Relaxed structures from a DFT study of RuO4 adsorbed on bare TiN(100)

They can include metastable forms and reference structures, such as a clean host or a free molecule. Learned potentials proposed many of the starting structures, and made any amorphous part.

A slab (N52O4RuTi52), relaxed in rev-vdW-DF2 with the first 52 atoms held:
109
Lattice="10.7851 0 0 0 10.7851 0 0 0 23.0322" pbc="T T F"
N 0 0 5.007
Ti 2.074 0.415 5.007
N 4.148 0.829 5.007
Ti 6.222 1.245 5.007
N 8.297 1.659 5.007
Ti 10.37 2.074 5.007
N 1.659 2.489 5.007
Ti 3.733 2.904 5.007
N 5.807 3.319 5.007
Ti 7.881 3.733 5.007
N 9.955 4.148 5.007
Ti 1.245 4.563 5.007
N 3.319 4.978 5.007
Ti 5.393 5.393 5.007
N 7.466 5.807 5.007
Ti 9.54 6.222 5.007
N 0.829 6.637 5.007
Ti 2.904 7.052 5.007
N 4.978 7.466 5.007
Ti 7.052 7.881 5.007
N 9.126 8.297 5.007
Ti 0.415 8.711 5.007
N 2.489 9.126 5.007
Ti 4.563 9.54 5.007
N 6.637 9.955 5.007
Ti 8.711 10.37 5.007
Ti 0 0 7.122
N 2.074 0.415 7.122
Ti 4.148 0.829 7.122
N 6.222 1.245 7.122
Ti 8.297 1.659 7.122
N 10.37 2.074 7.122
Ti 1.659 2.489 7.122
N 3.733 2.904 7.122
Ti 5.807 3.319 7.122
N 7.881 3.733 7.122
Ti 9.955 4.148 7.122
N 1.245 4.563 7.122
Ti 3.319 4.978 7.122
N 5.393 5.393 7.122
Ti 7.466 5.807 7.122
N 9.54 6.222 7.122
Ti 0.829 6.637 7.122
N 2.904 7.052 7.122
Ti 4.978 7.466 7.122
N 7.052 7.881 7.122
Ti 9.126 8.297 7.122
N 0.415 8.711 7.122
Ti 2.489 9.126 7.122
N 4.563 9.54 7.122
Ti 6.637 9.955 7.122
N 8.711 10.37 7.122
N 0 0 9.243
Ti 2.069 0.422 9.228
Ti 6.216 1.281 9.222
Ti 10.363 2.069 9.228
Ti 3.763 2.951 9.223
N 5.806 3.322 9.249
Ti 7.834 3.763 9.223
Ti 1.282 4.569 9.222
N 3.322 4.979 9.249
N 7.463 5.806 9.249
Ti 9.503 6.216 9.223
Ti 2.951 7.022 9.223
N 4.979 7.463 9.249
Ti 7.022 7.834 9.223
Ti 0.422 8.716 9.228
Ti 4.569 9.503 9.223
Ti 8.716 10.363 9.228
N 4.148 0.832 9.262
N 8.291 1.668 9.255
N 1.668 2.494 9.255
N 9.953 4.148 9.262
Ti 5.393 5.393 9.334
N 0.832 6.637 9.262
N 9.117 8.291 9.255
N 2.494 9.117 9.255
N 6.637 9.953 9.262
Ti 0 0 11.24
Ti 4.137 0.828 11.24
Ti 8.312 1.652 11.24
Ti 1.652 2.474 11.24
Ti 9.957 4.137 11.24
Ti 0.827 6.648 11.24
Ti 9.133 8.312 11.24
Ti 2.474 9.133 11.24
Ti 6.648 9.957 11.24
N 3.713 2.869 11.33
N 7.916 3.713 11.33
N 5.393 5.392 11.325
N 2.869 7.072 11.33
N 7.072 7.916 11.33
N 2.074 0.416 11.384
N 6.224 1.23 11.364
N 10.369 2.074 11.384
N 1.23 4.561 11.364
N 9.555 6.224 11.364
N 0.416 8.711 11.384
N 4.561 9.555 11.364
N 8.711 10.369 11.384
Ti 5.821 3.26 11.691
Ti 3.26 4.964 11.691
Ti 7.525 5.821 11.691
Ti 4.964 7.524 11.691
Ru 5.392 5.397 13.3
O 5.796 3.399 13.441
O 3.395 4.991 13.441
O 7.389 5.799 13.442
O 4.988 7.393 13.442

A slab (N52O4RuTi52), relaxed in vdW-DF2 with the first 52 atoms held:
109
Lattice="11.0371 0 0 0 11.0371 0 0 0 23.5704" pbc="T T F"
N 0 0 5.124
Ti 2.122 0.424 5.124
N 4.245 0.849 5.124
Ti 6.367 1.274 5.124
N 8.491 1.698 5.124
Ti 10.613 2.122 5.124
N 1.698 2.547 5.124
Ti 3.821 2.972 5.124
N 5.943 3.396 5.124
Ti 8.065 3.821 5.124
N 10.188 4.245 5.124
Ti 1.274 4.67 5.124
N 3.396 5.094 5.124
Ti 5.519 5.519 5.124
N 7.641 5.943 5.124
Ti 9.763 6.367 5.124
N 0.849 6.792 5.124
Ti 2.972 7.217 5.124
N 5.094 7.641 5.124
Ti 7.217 8.065 5.124
N 9.339 8.491 5.124
Ti 0.424 8.915 5.124
N 2.547 9.339 5.124
Ti 4.67 9.763 5.124
N 6.792 10.188 5.124
Ti 8.915 10.613 5.124
Ti 0 0 7.288
N 2.122 0.424 7.288
Ti 4.245 0.849 7.288
N 6.367 1.274 7.288
Ti 8.491 1.698 7.288
N 10.613 2.122 7.288
Ti 1.698 2.547 7.288
N 3.821 2.972 7.288
Ti 5.943 3.396 7.288
N 8.065 3.821 7.288
Ti 10.188 4.245 7.288
N 1.274 4.67 7.288
Ti 3.396 5.094 7.288
N 5.519 5.519 7.288
Ti 7.641 5.943 7.288
N 9.763 6.367 7.288
Ti 0.849 6.792 7.288
N 2.972 7.217 7.288
Ti 5.094 7.641 7.288
N 7.217 8.065 7.288
Ti 9.339 8.491 7.288
N 0.424 8.915 7.288
Ti 2.547 9.339 7.288
N 4.67 9.763 7.288
Ti 6.792 10.188 7.288
N 8.915 10.613 7.288
Ti 2.117 0.435 9.439
Ti 6.361 1.319 9.442
Ti 10.602 2.117 9.439
Ti 1.319 4.676 9.442
Ti 9.717 6.361 9.443
Ti 0.435 8.92 9.439
Ti 4.676 9.717 9.443
Ti 8.92 10.602 9.439
N 0 0 9.466
N 4.245 0.851 9.49
N 8.484 1.709 9.481
N 1.709 2.553 9.481
Ti 3.864 3.04 9.455
N 5.94 3.409 9.455
Ti 7.997 3.864 9.456
N 10.186 4.245 9.49
N 3.409 5.097 9.455
N 7.628 5.94 9.455
N 0.851 6.792 9.49
Ti 3.04 7.173 9.455
N 5.097 7.628 9.455
Ti 7.173 7.997 9.456
N 9.329 8.484 9.481
N 2.553 9.329 9.481
N 6.792 10.186 9.49
Ti 5.519 5.519 9.697
Ti 0 0 11.505
Ti 4.225 0.84 11.504
Ti 8.517 1.693 11.504
Ti 1.693 2.52 11.504
Ti 10.197 4.226 11.504
Ti 0.84 6.812 11.504
Ti 9.344 8.517 11.504
Ti 2.52 9.344 11.504
Ti 6.811 10.197 11.504
N 2.12 0.424 11.635
N 6.371 1.258 11.631
N 10.613 2.12 11.635
N 3.797 2.932 11.597
N 8.105 3.798 11.597
N 1.258 4.666 11.631
N 9.779 6.371 11.631
N 2.932 7.24 11.596
N 7.239 8.105 11.596
N 0.424 8.917 11.636
N 4.666 9.779 11.631
N 8.917 10.613 11.636
N 5.519 5.518 11.658
Ti 5.968 3.281 12.046
Ti 3.282 5.07 12.047
Ti 7.755 5.968 12.047
Ti 5.069 7.755 12.048
Ru 5.518 5.525 13.698
O 5.938 3.447 13.792
O 3.442 5.102 13.793
O 7.595 5.942 13.794
O 5.098 7.6 13.795
